Relaxed structures from a DFT study of interstitial H at the C core of the basal 30° Shockley partial in SiC (P63mc)

They can include metastable forms and reference structures, such as a clean host or a free molecule. Learned potentials proposed many of the starting structures, and made any amorphous part.

The defect in the dipole's cell (C448HSi448, charge -1), relaxed in r2SCAN:
897
Lattice="19.1785 -20.1684 -0.681 18.2296 20.1684 0.7312 0 0 12.3107" pbc="T T T"
Si 20.819 -2.199 0.131
C 15.4 -0.332 0.074
C 17.267 -17.957 0.192
Si 20.834 -17.333 0.195
C 20.885 -15.441 0.249
C 20.899 -5.353 0.241
Si 19.106 -4.728 0.228
C 19.055 -2.834 0.156
C 24.434 -2.8 0.184
Si 15.485 -2.219 0.187
Si 26.209 -2.137 0.196
Si 11.818 0.26 0.15
C 15.55 -15.434 0.286
Si 19.112 -14.809 0.26
C 19.14 -12.913 0.291
C 24.498 -12.923 0.314
Si 15.584 -12.287 0.324
Si 20.925 -12.289 0.291
C 15.592 -10.403 0.323
C 20.932 -10.397 0.302
Si 17.369 -9.771 0.302
Si 22.714 -9.762 0.323
C 17.362 -7.879 0.284
C 22.707 -7.861 0.317
Si 15.582 -7.258 0.299
Si 20.919 -7.244 0.283
C 15.563 -5.375 0.27
Si 13.779 -4.749 0.31
Si 24.474 -4.696 0.278
C 13.738 -2.861 0.267
C 13.805 -12.903 0.364
C 10.258 -10.39 0.428
C 26.287 -10.403 0.384
Si 12.037 -9.77 0.376
C 12.034 -7.89 0.357
Si 10.255 -7.273 0.418
Si 26.285 -7.212 0.392
C 10.253 -5.404 0.429
C 26.281 -5.3 0.358
Si 28.071 -9.77 0.451
C 28.067 -7.856 0.477
Si 8.483 -4.77 0.509
Si 29.895 -4.7 0.543
Si 10.243 -2.262 0.477
C 10.254 -0.472 0.542
C 31.672 -5.351 0.597
C 8.482 -2.9 0.567
C 29.939 -2.802 0.604
C 3.22 -2.842 0.666
Si 5.005 -2.217 0.651
Si 31.752 -2.192 0.69
C 5.079 -0.324 0.741
Si 8.663 0.253 0.729
C 31.878 -0.297 0.837
Si 3.33 0.312 0.771
Si 35.419 0.321 0.838
Si 30.141 0.344 0.91
C 3.422 2.204 0.873
Si 7.04 2.796 0.944
C 8.814 2.142 1.008
C 30.201 2.243 1.025
Si 33.738 2.846 0.961
C 7.08 4.694 0.998
Si 5.299 5.341 0.966
Si 7.111 7.859 1.041
Si 28.48 2.973 1.142
Si 10.696 5.289 1.121
Si 32.016 5.376 1.069
C 10.689 7.209 1.123
C 28.49 4.828 1.163
Si 26.71 5.422 1.241
C 26.708 7.299 1.232
Si 12.472 7.849 1.205
Si 28.488 7.907 1.173
C 12.464 9.752 1.215
Si 24.927 10.403 1.228
C 24.929 12.283 1.224
Si 12.472 12.921 1.248
C 25 2.253 1.315
Si 12.522 2.777 1.349
C 12.499 4.681 1.257
C 23.183 4.754 1.321
Si 16.077 5.347 1.325
Si 21.405 5.373 1.342
C 16.053 7.245 1.282
C 21.385 7.265 1.309
Si 17.828 7.875 1.303
Si 23.154 7.899 1.284
C 17.818 9.765 1.292
C 23.15 9.778 1.266
Si 14.248 10.388 1.261
Si 19.597 10.4 1.293
C 14.253 12.29 1.282
C 19.603 12.293 1.3
Si 17.828 12.915 1.309
Si 23.16 12.913 1.271
C 17.852 14.805 1.34
C 23.175 14.795 1.302
Si 16.081 15.438 1.339
Si 21.413 15.434 1.338
Si 25.075 0.353 1.436
C 14.35 2.186 1.421
C 19.71 2.216 1.426
Si 17.92 2.835 1.424
Si 23.225 2.866 1.371
C 17.867 4.726 1.356
C 16.13 17.334 1.4
Si 17.921 17.964 1.417
C 23.345 -0.297 1.525
Si 19.81 0.32 1.531
C 17.998 19.859 1.495
C 18.065 -0.321 1.569
Si 14.495 0.289 1.609
C 19.927 -17.958 1.72
Si 18.165 -17.328 1.739
C 16.398 -2.847 1.727
C 21.733 -2.823 1.693
Si 18.151 -2.21 1.682
Si 23.502 -2.181 1.688
C 12.768 -0.364 1.714
C 18.213 -15.439 1.794
Si 16.445 -14.805 1.824
Si 21.789 -14.813 1.798
C 21.816 -12.914 1.829
Si 18.251 -12.289 1.834
C 18.26 -10.402 1.839
Si 20.039 -9.767 1.838
C 14.701 -7.887 1.847
C 20.032 -7.872 1.824
Si 18.248 -7.252 1.816
C 18.228 -5.365 1.779
C 23.583 -5.334 1.819
Si 16.442 -4.739 1.79
Si 21.783 -4.718 1.774
C 27.207 -2.721 1.816
Si 12.849 -2.241 1.818
C 16.47 -12.913 1.854
Si 12.923 -12.274 1.914
Si 23.605 -12.293 1.851
C 12.928 -10.398 1.906
C 23.609 -10.395 1.869
Si 14.705 -9.773 1.867
Si 25.394 -9.761 1.914
C 25.388 -7.848 1.92
Si 12.921 -7.272 1.884
Si 23.598 -7.23 1.861
C 12.911 -5.398 1.869
Si 27.191 -4.655 1.904
Si 9.365 -9.771 1.975
C 9.363 -7.898 1.962
Si 7.59 -7.272 2.024
Si 28.966 -7.225 2.034
Si 11.134 -4.779 1.962
C 11.113 -2.907 1.999
C 7.595 -5.402 2.05
C 28.976 -5.318 2.051
Si 5.837 -4.747 2.11
Si 7.645 -2.243 2.135
Si 29.051 -2.16 2.144
Si 32.581 -4.723 2.16
C 5.862 -2.858 2.173
C 32.63 -2.825 2.228
Si 2.348 -2.207 2.216
Si 34.43 -2.201 2.266
C 7.727 -0.354 2.252
C 2.417 -0.312 2.291
Si 0.665 0.319 2.314
Si 5.984 0.293 2.301
Si 27.635 0.551 2.347
C 34.517 -0.306 2.365
Si 32.76 0.329 2.402
Si 4.335 2.825 2.433
C 29.274 -0.293 2.455
C 6.105 2.185 2.45
C 32.843 2.22 2.496
C 4.387 4.719 2.489
Si 9.773 2.721 2.615
Si 31.091 2.862 2.566
C 9.79 4.647 2.628
C 31.124 4.75 2.614
Si 7.999 5.308 2.56
C 8.007 7.223 2.585
C 27.62 2.369 2.705
Si 29.369 5.42 2.694
C 29.376 7.296 2.704
Si 9.793 7.846 2.652
C 9.787 9.754 2.679
Si 11.569 10.39 2.745
Si 25.852 2.919 2.825
C 25.828 4.792 2.798
Si 13.395 5.324 2.796
Si 24.054 5.398 2.845
C 13.376 7.23 2.759
C 18.722 7.256 2.849
C 24.043 7.283 2.821
Si 15.154 7.864 2.809
Si 20.494 7.885 2.846
Si 25.818 7.906 2.777
C 15.144 9.758 2.806
C 20.486 9.771 2.83
C 25.815 9.778 2.759
Si 16.925 10.393 2.829
Si 22.263 10.405 2.81
C 11.569 12.3 2.772
C 16.931 12.291 2.842
C 22.268 12.292 2.812
Si 15.152 12.914 2.83
Si 20.496 12.916 2.84
C 11.603 2.128 2.885
C 22.36 2.23 2.929
Si 15.242 2.821 2.945
C 15.194 4.713 2.866
C 20.529 4.737 2.892
Si 18.746 5.361 2.888
C 15.177 14.807 2.862
C 20.516 14.802 2.871
Si 18.749 15.436 2.888
C 18.792 17.33 2.946
C 26.056 -0.247 2.99
Si 22.449 0.336 3.045
C 17.047 2.207 2.974
Si 20.579 2.848 2.951
C 15.441 -0.336 3.14
C 20.706 -0.311 3.09
Si 17.169 0.311 3.093
C 19.056 -2.834 3.236
Si 20.817 -2.199 3.211
Si 11.777 0.23 3.243
C 17.266 -17.956 3.269
Si 20.83 -17.331 3.273
C 20.883 -15.44 3.327
Si 19.111 -14.808 3.338
C 15.573 -5.381 3.347
C 20.899 -5.354 3.32
Si 19.107 -4.729 3.306
C 13.767 -2.878 3.337
C 24.45 -2.787 3.261
Si 15.506 -2.223 3.26
Si 26.237 -2.117 3.28
C 15.551 -15.434 3.363
C 13.806 -12.904 3.442
C 19.139 -12.913 3.369
C 24.498 -12.922 3.392
Si 15.585 -12.288 3.401
Si 20.924 -12.289 3.369
C 15.594 -10.406 3.4
C 20.932 -10.398 3.38
Si 17.37 -9.772 3.379
Si 22.714 -9.763 3.402
C 12.035 -7.898 3.434
C 17.366 -7.882 3.361
C 22.707 -7.862 3.395
Si 15.587 -7.263 3.376
Si 20.919 -7.244 3.362
C 26.283 -5.3 3.434
Si 13.792 -4.763 3.385
Si 24.48 -4.69 3.355
C 10.256 -10.391 3.506
C 26.288 -10.403 3.462
Si 12.037 -9.775 3.452
Si 28.071 -9.77 3.528
Si 10.252 -7.293 3.49
Si 26.286 -7.212 3.469
C 10.247 -5.432 3.5
C 28.067 -7.856 3.554
Si 8.479 -4.79 3.586
Si 29.894 -4.701 3.626
C 8.474 -2.918 3.649
Si 10.24 -2.327 3.593
C 31.672 -5.351 3.675
C 3.211 -2.845 3.741
C 29.935 -2.804 3.694
Si 4.989 -2.218 3.726
Si 31.747 -2.188 3.775
C 5.048 -0.324 3.809
Si 3.31 0.314 3.842
Si 8.58 0.253 3.844
C 31.859 -0.293 3.933
Si 35.419 0.321 3.915
Si 30.101 0.352 4.005
C 3.416 2.205 3.951
Si 7.031 2.799 4.024
Si 33.738 2.847 4.038
Si 5.298 5.343 4.043
C 10.212 -0.515 4.148
C 8.807 2.135 4.088
C 30.204 2.24 4.11
C 7.079 4.696 4.077
Si 32.017 5.375 4.147
Si 7.111 7.859 4.118
Si 28.474 2.929 4.229
C 28.486 4.803 4.245
Si 10.699 5.293 4.194
C 10.691 7.211 4.2
C 12.504 4.684 4.324
Si 26.712 5.416 4.319
C 26.709 7.295 4.31
Si 12.473 7.85 4.281
Si 28.487 7.908 4.251
C 12.465 9.753 4.293
C 23.149 9.777 4.344
Si 14.248 10.388 4.339
Si 24.927 10.402 4.306
C 24.928 12.281 4.302
Si 12.472 12.922 4.326
Si 23.159 12.911 4.347
C 25 2.262 4.39
Si 12.535 2.783 4.411
Si 23.225 2.867 4.446
C 17.868 4.726 4.435
C 23.183 4.754 4.399
Si 16.077 5.347 4.403
Si 21.405 5.374 4.419
C 16.053 7.245 4.36
C 21.384 7.265 4.387
Si 17.828 7.875 4.381
Si 23.154 7.898 4.362
C 17.818 9.765 4.37
Si 19.597 10.399 4.37
C 14.253 12.29 4.36
C 19.603 12.292 4.378
Si 17.828 12.915 4.386
C 17.851 14.804 4.418
C 23.171 14.792 4.377
Si 16.081 15.438 4.416
Si 21.408 15.432 4.415
Si 25.114 0.37 4.498
C 14.362 2.188 4.488
C 19.711 2.216 4.506
Si 17.92 2.836 4.503
C 16.13 17.333 4.477
Si 17.92 17.964 4.495
C 23.366 -0.288 4.587
Si 14.54 0.291 4.65
Si 19.808 0.32 4.614
C 17.997 19.859 4.573
C 12.847 -0.372 4.723
C 18.063 -0.32 4.656
C 19.925 -17.958 4.799
Si 18.163 -17.329 4.817
C 16.4 -2.847 4.81
C 21.737 -2.82 4.769
Si 18.153 -2.209 4.764
Si 23.507 -2.173 4.761
C 18.212 -15.439 4.872
Si 16.444 -14.805 4.902
Si 21.787 -14.811 4.876
C 16.469 -12.912 4.933
C 21.816 -12.913 4.907
Si 18.251 -12.289 4.913
Si 23.606 -12.294 4.929
C 18.26 -10.402 4.918
C 23.61 -10.396 4.947
Si 14.708 -9.778 4.945
Si 20.039 -9.768 4.916
C 14.708 -7.896 4.924
C 20.032 -7.872 4.902
Si 18.249 -7.253 4.894
Si 23.599 -7.23 4.937
C 12.932 -5.425 4.943
C 18.229 -5.366 4.858
C 23.584 -5.335 4.893
Si 16.443 -4.739 4.87
Si 21.785 -4.716 4.851
C 27.198 -2.731 4.897
Si 12.879 -2.264 4.872
Si 12.924 -12.274 4.991
C 12.929 -10.399 4.985
Si 25.394 -9.761 4.992
C 9.362 -7.899 5.043
C 25.389 -7.847 4.997
Si 12.931 -7.289 4.961
Si 11.156 -4.842 5.018
Si 27.189 -4.658 4.982
C 11.172 -3.015 5.022
Si 9.364 -9.773 5.055
Si 7.588 -7.276 5.103
Si 28.965 -7.227 5.112
C 7.589 -5.406 5.128
C 28.973 -5.322 5.13
Si 5.829 -4.754 5.186
Si 32.583 -4.724 5.237
C 5.84 -2.869 5.245
Si 7.604 -2.25 5.202
Si 29.022 -2.148 5.223
C 32.635 -2.828 5.303
Si 2.345 -2.208 5.295
Si 34.432 -2.201 5.343
C 7.606 -0.359 5.304
C 2.415 -0.312 5.372
C 34.525 -0.306 5.441
Si 0.663 0.319 5.395
Si 5.918 0.3 5.372
C 29.161 -0.262 5.516
Si 32.773 0.331 5.471
C 6.095 2.188 5.527
Si 4.329 2.831 5.511
C 32.847 2.221 5.573
Si 31.095 2.864 5.64
C 4.385 4.722 5.566
Si 8.003 5.306 5.636
Si 9.799 2.731 5.683
C 9.797 4.65 5.702
C 31.126 4.752 5.692
C 8.008 7.221 5.663
Si 9.793 7.846 5.73
C 27.591 2.373 5.778
Si 29.371 5.422 5.764
C 13.375 7.229 5.836
C 29.377 7.297 5.778
C 9.787 9.755 5.757
C 25.815 9.777 5.837
Si 11.57 10.39 5.822
C 11.569 12.299 5.85
C 10.243 -0.521 5.909
C 11.642 2.152 5.946
Si 25.838 2.93 5.9
C 15.192 4.713 5.943
C 25.822 4.798 5.878
Si 13.394 5.324 5.873
Si 24.051 5.401 5.922
C 18.722 7.255 5.927
C 24.041 7.284 5.899
Si 15.154 7.864 5.887
Si 20.494 7.885 5.924
Si 25.817 7.905 5.854
C 15.144 9.758 5.884
C 20.486 9.771 5.908
Si 16.925 10.393 5.906
Si 22.263 10.404 5.888
C 16.932 12.29 5.92
C 22.268 12.291 5.89
Si 15.153 12.914 5.908
Si 20.496 12.916 5.918
C 15.178 14.806 5.94
C 20.515 14.802 5.949
C 25.949 -0.284 6.046
C 22.363 2.231 6.007
Si 15.24 2.821 6.022
Si 20.581 2.847 6.029
C 20.53 4.736 5.97
Si 18.746 5.36 5.966
Si 18.748 15.436 5.967
C 18.791 17.33 6.024
Si 22.461 0.336 6.115
Si 27.59 0.555 6.142
C 17.043 2.206 6.053
C 15.416 -0.332 6.226
C 20.714 -0.311 6.168
Si 11.878 0.259 6.171
Si 17.157 0.31 6.178
C 17.266 -17.956 6.348
C 19.058 -2.834 6.316
C 24.434 -2.8 6.34
Si 15.5 -2.22 6.341
Si 20.821 -2.199 6.289
Si 20.83 -17.331 6.351
C 15.55 -15.434 6.442
C 20.883 -15.44 6.405
Si 19.111 -14.808 6.416
C 19.139 -12.913 6.447
Si 20.925 -12.289 6.447
C 17.365 -7.88 6.44
Si 20.92 -7.244 6.439
C 15.569 -5.378 6.425
C 20.9 -5.353 6.398
Si 19.107 -4.728 6.385
Si 24.474 -4.696 6.433
C 13.757 -2.87 6.42
Si 26.209 -2.137 6.352
C 13.805 -12.904 6.521
C 24.501 -12.927 6.47
Si 15.584 -12.288 6.481
C 15.593 -10.405 6.481
C 20.932 -10.398 6.458
C 26.288 -10.404 6.54
Si 12.037 -9.774 6.532
Si 17.37 -9.772 6.458
Si 22.714 -9.763 6.479
C 12.035 -7.896 6.512
C 22.707 -7.861 6.473
Si 15.585 -7.261 6.454
Si 26.285 -7.212 6.547
C 26.281 -5.3 6.514
Si 13.787 -4.759 6.463
Si 10.257 -2.327 6.489
C 10.257 -10.391 6.585
Si 28.071 -9.77 6.606
C 28.067 -7.856 6.632
Si 10.252 -7.289 6.572
C 10.249 -5.425 6.574
Si 8.481 -4.784 6.654
Si 29.895 -4.7 6.699
C 8.486 -2.907 6.694
C 31.673 -5.351 6.752
C 3.211 -2.845 6.821
C 29.939 -2.802 6.759
Si 4.989 -2.22 6.806
Si 31.753 -2.192 6.845
Si 8.656 0.239 6.753
C 5.043 -0.327 6.897
Si 3.308 0.313 6.93
C 31.879 -0.297 6.992
Si 35.417 0.321 6.995
C 3.416 2.205 7.029
Si 30.142 0.344 7.066
C 8.847 2.11 7.146
Si 7.049 2.782 7.095
Si 33.737 2.846 7.117
Si 5.303 5.336 7.12
C 30.201 2.243 7.181
C 7.089 4.684 7.151
Si 32.016 5.375 7.226
Si 7.112 7.858 7.196
Si 28.48 2.972 7.298
C 28.49 4.828 7.319
Si 10.699 5.294 7.275
C 10.69 7.212 7.278
Si 28.487 7.906 7.329
C 12.502 4.69 7.405
Si 26.71 5.422 7.396
C 16.053 7.245 7.438
C 26.708 7.298 7.388
Si 12.473 7.85 7.359
Si 23.154 7.898 7.44
C 12.465 9.753 7.37
C 17.818 9.765 7.448
C 23.149 9.777 7.422
Si 14.248 10.388 7.416
Si 19.597 10.399 7.448
Si 24.927 10.401 7.385
C 14.253 12.29 7.437
C 24.928 12.281 7.381
Si 12.472 12.922 7.403
Si 23.159 12.91 7.427
C 25 2.253 7.471
Si 12.533 2.793 7.493
Si 23.225 2.866 7.527
C 17.866 4.726 7.513
C 23.183 4.754 7.478
Si 16.076 5.347 7.481
Si 21.404 5.373 7.498
C 21.384 7.265 7.465
Si 17.827 7.875 7.459
C 19.603 12.292 7.456
Si 17.827 12.915 7.464
C 17.851 14.804 7.496
C 23.171 14.791 7.457
Si 16.08 15.438 7.495
Si 21.408 15.432 7.493
Si 25.075 0.353 7.593
C 14.351 2.191 7.568
C 19.708 2.216 7.583
Si 17.917 2.835 7.581
C 16.129 17.333 7.557
Si 17.919 17.964 7.574
C 18.059 -0.321 7.732
C 23.346 -0.297 7.682
Si 14.478 0.296 7.729
Si 19.807 0.32 7.691
C 17.995 19.859 7.654
Si 18.149 -2.209 7.842
Si 23.503 -2.181 7.844
C 12.722 -0.352 7.787
C 19.927 -17.959 7.877
Si 18.164 -17.328 7.895
C 18.213 -15.439 7.949
C 18.227 -5.364 7.936
Si 16.44 -4.737 7.948
Si 21.784 -4.718 7.931
C 16.394 -2.845 7.888
C 21.734 -2.822 7.85
Si 12.84 -2.239 7.944
Si 16.445 -14.804 7.98
Si 21.791 -14.814 7.953
C 16.47 -12.912 8.011
C 21.817 -12.915 7.984
Si 18.251 -12.289 7.991
Si 23.607 -12.295 8.006
C 18.26 -10.401 7.996
C 23.61 -10.396 8.024
Si 14.703 -9.771 8.023
Si 20.039 -9.767 7.994
C 14.698 -7.884 8.002
C 20.031 -7.871 7.98
Si 12.918 -7.268 8.038
Si 18.248 -7.251 7.972
Si 23.598 -7.23 8.016
C 12.905 -5.389 8.02
C 23.584 -5.334 7.975
C 27.207 -2.721 7.971
Si 12.923 -12.273 8.07
C 12.928 -10.397 8.063
Si 9.365 -9.77 8.133
Si 25.394 -9.761 8.069
C 9.364 -7.895 8.122
C 25.388 -7.848 8.075
Si 11.126 -4.773 8.087
Si 27.192 -4.655 8.059
C 11.095 -2.881 8.071
Si 7.59 -7.272 8.18
Si 28.966 -7.225 8.189
C 7.596 -5.4 8.203
C 28.976 -5.318 8.206
Si 5.837 -4.748 8.262
Si 32.581 -4.723 8.315
C 5.863 -2.86 8.317
Si 7.646 -2.252 8.268
Si 29.051 -2.16 8.299
C 7.743 -0.361 8.322
C 32.63 -2.825 8.383
Si 2.348 -2.208 8.374
Si 34.43 -2.201 8.423
Si 5.991 0.289 8.421
C 2.415 -0.313 8.454
C 34.517 -0.306 8.522
Si 0.664 0.319 8.475
Si 27.636 0.551 8.503
C 29.274 -0.293 8.61
Si 32.76 0.33 8.558
C 6.114 2.178 8.599
Si 4.34 2.822 8.586
C 4.39 4.716 8.643
C 32.843 2.22 8.652
Si 31.091 2.862 8.722
Si 8.003 5.306 8.714
C 8.008 7.221 8.74
Si 9.792 2.724 8.769
C 9.793 4.647 8.778
C 31.124 4.75 8.77
Si 9.793 7.846 8.808
C 9.787 9.754 8.835
C 27.62 2.37 8.861
Si 29.369 5.42 8.85
C 13.375 7.23 8.915
C 29.376 7.296 8.86
Si 25.818 7.906 8.933
C 25.816 9.779 8.916
Si 11.569 10.39 8.9
C 11.569 12.299 8.927
C 11.63 2.158 9.027
Si 25.852 2.919 8.98
C 15.191 4.712 9.021
C 20.528 4.737 9.048
C 25.828 4.792 8.954
Si 13.393 5.325 8.954
Si 18.745 5.36 9.044
Si 24.055 5.399 9
C 18.721 7.255 9.005
C 24.044 7.283 8.977
Si 15.153 7.864 8.965
Si 20.493 7.885 9.001
C 15.144 9.758 8.961
C 20.486 9.771 8.986
Si 16.925 10.393 8.984
Si 22.263 10.404 8.966
C 16.931 12.291 8.998
C 22.268 12.292 8.969
Si 15.152 12.914 8.986
Si 20.496 12.916 8.996
C 15.177 14.807 9.018
C 20.516 14.802 9.028
Si 18.749 15.436 9.045
C 26.056 -0.247 9.146
C 17.038 2.206 9.13
C 22.358 2.23 9.085
Si 15.236 2.82 9.104
Si 20.577 2.848 9.107
C 18.793 17.33 9.103
C 20.703 -0.311 9.247
Si 17.141 0.309 9.248
Si 22.448 0.336 9.201
C 15.39 -0.331 9.292
Si 11.831 0.273 9.315
C 17.266 -17.956 9.425
Si 20.835 -17.334 9.427
C 19.053 -2.834 9.393
C 24.451 -2.787 9.417
Si 15.482 -2.218 9.415
Si 20.816 -2.199 9.368
Si 26.237 -2.118 9.436
C 15.551 -15.434 9.518
C 20.885 -15.442 9.482
Si 19.113 -14.809 9.493
C 19.14 -12.913 9.524
C 24.499 -12.924 9.547
Si 20.925 -12.29 9.525
C 20.932 -10.398 9.536
Si 17.368 -9.77 9.535
C 17.362 -7.878 9.516
Si 15.58 -7.256 9.531
Si 20.919 -7.244 9.517
C 15.56 -5.373 9.502
C 20.898 -5.353 9.476
Si 13.776 -4.747 9.541
Si 19.105 -4.728 9.463
Si 24.48 -4.69 9.51
C 13.732 -2.857 9.49
C 13.806 -12.903 9.598
Si 15.584 -12.286 9.558
C 15.592 -10.402 9.557
C 26.288 -10.404 9.617
Si 12.036 -9.769 9.609
Si 22.714 -9.763 9.557
C 12.033 -7.888 9.59
C 22.706 -7.862 9.551
Si 10.255 -7.271 9.646
Si 26.286 -7.212 9.624
C 26.284 -5.3 9.59
C 10.257 -10.387 9.662
Si 28.071 -9.77 9.683
C 28.067 -7.856 9.709
C 10.253 -5.399 9.651
Si 8.478 -4.777 9.739
Si 10.237 -2.319 9.665
C 31.672 -5.351 9.83
Si 29.893 -4.701 9.781
C 8.475 -2.908 9.788
C 29.935 -2.804 9.849
C 10.236 -0.488 9.759
C 3.222 -2.842 9.896
Si 5.007 -2.218 9.881
Si 31.747 -2.188 9.93
Si 8.593 0.262 9.913
C 5.084 -0.325 9.956
Si 3.332 0.311 9.997
C 31.858 -0.293 10.089
Si 35.42 0.321 10.072
C 3.424 2.203 10.105
Si 30.101 0.352 10.161
C 8.82 2.133 10.23
Si 7.041 2.796 10.177
Si 33.738 2.846 10.194
C 7.082 4.693 10.23
Si 5.301 5.34 10.199
C 30.204 2.24 10.265
Si 32.017 5.376 10.302
Si 7.112 7.858 10.274
Si 28.474 2.929 10.384
C 28.486 4.804 10.4
Si 10.697 5.29 10.354
C 10.69 7.21 10.356
Si 12.472 7.849 10.438
Si 28.487 7.91 10.407
C 12.464 9.752 10.449
C 24.999 2.262 10.545
C 12.501 4.687 10.485
Si 26.712 5.417 10.474
C 16.052 7.244 10.516
C 21.385 7.266 10.542
C 26.71 7.296 10.465
Si 17.827 7.875 10.537
Si 23.154 7.899 10.517
C 17.818 9.765 10.525
C 23.15 9.778 10.5
Si 14.248 10.388 10.494
Si 19.597 10.399 10.526
Si 24.928 10.404 10.462
C 14.253 12.29 10.515
C 19.603 12.292 10.534
C 24.93 12.285 10.458
Si 12.472 12.921 10.481
Si 17.828 12.915 10.542
Si 23.161 12.913 10.504
C 23.176 14.795 10.534
C 14.352 2.192 10.649
Si 12.529 2.787 10.582
Si 23.225 2.867 10.601
C 17.865 4.725 10.59
C 23.183 4.755 10.554
Si 16.074 5.346 10.559
Si 21.405 5.374 10.574
C 17.852 14.804 10.574
Si 16.081 15.438 10.572
Si 21.413 15.434 10.57
C 16.131 17.333 10.633
C 23.366 -0.288 10.741
Si 25.114 0.37 10.652
C 19.706 2.215 10.661
Si 17.915 2.834 10.659
Si 17.921 17.964 10.652
C 17.998 19.859 10.731
C 18.047 -0.321 10.806
Si 14.488 0.294 10.825
Si 19.798 0.319 10.767
C 21.737 -2.82 10.924
Si 18.142 -2.209 10.917
Si 23.507 -2.174 10.916
H 10.374 -0.424 10.865
C 12.766 -0.344 10.903
C 19.93 -17.96 10.953
Si 18.166 -17.33 10.972
C 18.213 -15.44 11.027
Si 21.79 -14.813 11.031
Si 18.246 -7.251 11.049
C 18.223 -5.363 11.013
C 23.584 -5.335 11.049
Si 16.435 -4.735 11.025
Si 21.785 -4.716 11.006
C 16.384 -2.842 10.963
Si 12.839 -2.232 11.038
Si 16.445 -14.805 11.057
C 16.47 -12.912 11.088
C 21.816 -12.914 11.062
Si 12.924 -12.272 11.147
Si 18.251 -12.289 11.068
Si 23.606 -12.294 11.084
C 12.928 -10.395 11.14
C 18.259 -10.401 11.073
C 23.61 -10.395 11.102
Si 14.704 -9.771 11.1
Si 20.038 -9.767 11.071
Si 25.394 -9.761 11.147
C 14.7 -7.886 11.08
C 20.03 -7.871 11.057
Si 12.921 -7.268 11.117
Si 23.599 -7.23 11.092
C 12.912 -5.396 11.1
Si 27.189 -4.658 11.137
C 27.198 -2.731 11.052
Si 9.367 -9.764 11.21
C 9.367 -7.886 11.198
C 25.389 -7.847 11.153
Si 11.136 -4.777 11.185
C 11.114 -2.92 11.196
Si 7.591 -7.268 11.259
Si 28.965 -7.227 11.267
C 7.597 -5.397 11.286
C 28.973 -5.322 11.285
Si 5.838 -4.746 11.342
Si 32.583 -4.724 11.392
C 5.862 -2.859 11.402
Si 7.64 -2.234 11.365
Si 29.022 -2.148 11.378
C 32.635 -2.828 11.459
Si 2.355 -2.207 11.45
Si 34.432 -2.201 11.499
C 2.432 -0.312 11.526
C 7.699 -0.347 11.455
Si 0.673 0.318 11.549
Si 5.98 0.295 11.522
C 34.524 -0.306 11.596
Si 32.772 0.331 11.627
C 29.161 -0.262 11.671
C 6.105 2.187 11.68
C 32.847 2.221 11.729
Si 4.338 2.826 11.665
C 4.387 4.719 11.721
Si 31.095 2.864 11.796
C 31.126 4.752 11.847
Si 8.001 5.306 11.793
C 8.007 7.222 11.818
C 27.591 2.373 11.934
Si 9.786 2.719 11.854
C 9.791 4.646 11.858
Si 29.371 5.423 11.919
C 29.377 7.298 11.934
Si 9.793 7.845 11.886
C 9.787 9.754 11.912
C 25.822 4.799 12.033
Si 13.391 5.322 12.034
C 13.374 7.228 11.993
Si 15.153 7.863 12.043
Si 25.818 7.908 12.01
C 15.143 9.758 12.039
C 25.817 9.781 11.992
Si 11.569 10.39 11.978
Si 22.263 10.405 12.043
C 11.569 12.299 12.005
C 22.269 12.293 12.046
C 11.626 2.153 12.114
Si 25.838 2.93 12.055
C 15.19 4.712 12.101
C 20.53 4.736 12.125
Si 18.746 5.36 12.121
Si 24.051 5.402 12.077
C 18.722 7.255 12.082
C 24.043 7.286 12.054
Si 20.494 7.885 12.079
C 20.487 9.771 12.063
Si 16.925 10.393 12.062
C 16.931 12.29 12.076
Si 15.153 12.914 12.064
Si 20.497 12.917 12.073
C 15.178 14.806 12.095
C 20.518 14.803 12.105
Si 18.751 15.437 12.122
C 25.949 -0.285 12.201
C 17.038 2.206 12.21
C 22.362 2.23 12.161
Si 15.234 2.818 12.184
Si 20.58 2.847 12.183
C 18.796 17.331 12.18
C 20.711 -0.311 12.318
Si 17.145 0.309 12.332
Si 22.459 0.336 12.268
Si 27.59 0.555 12.297
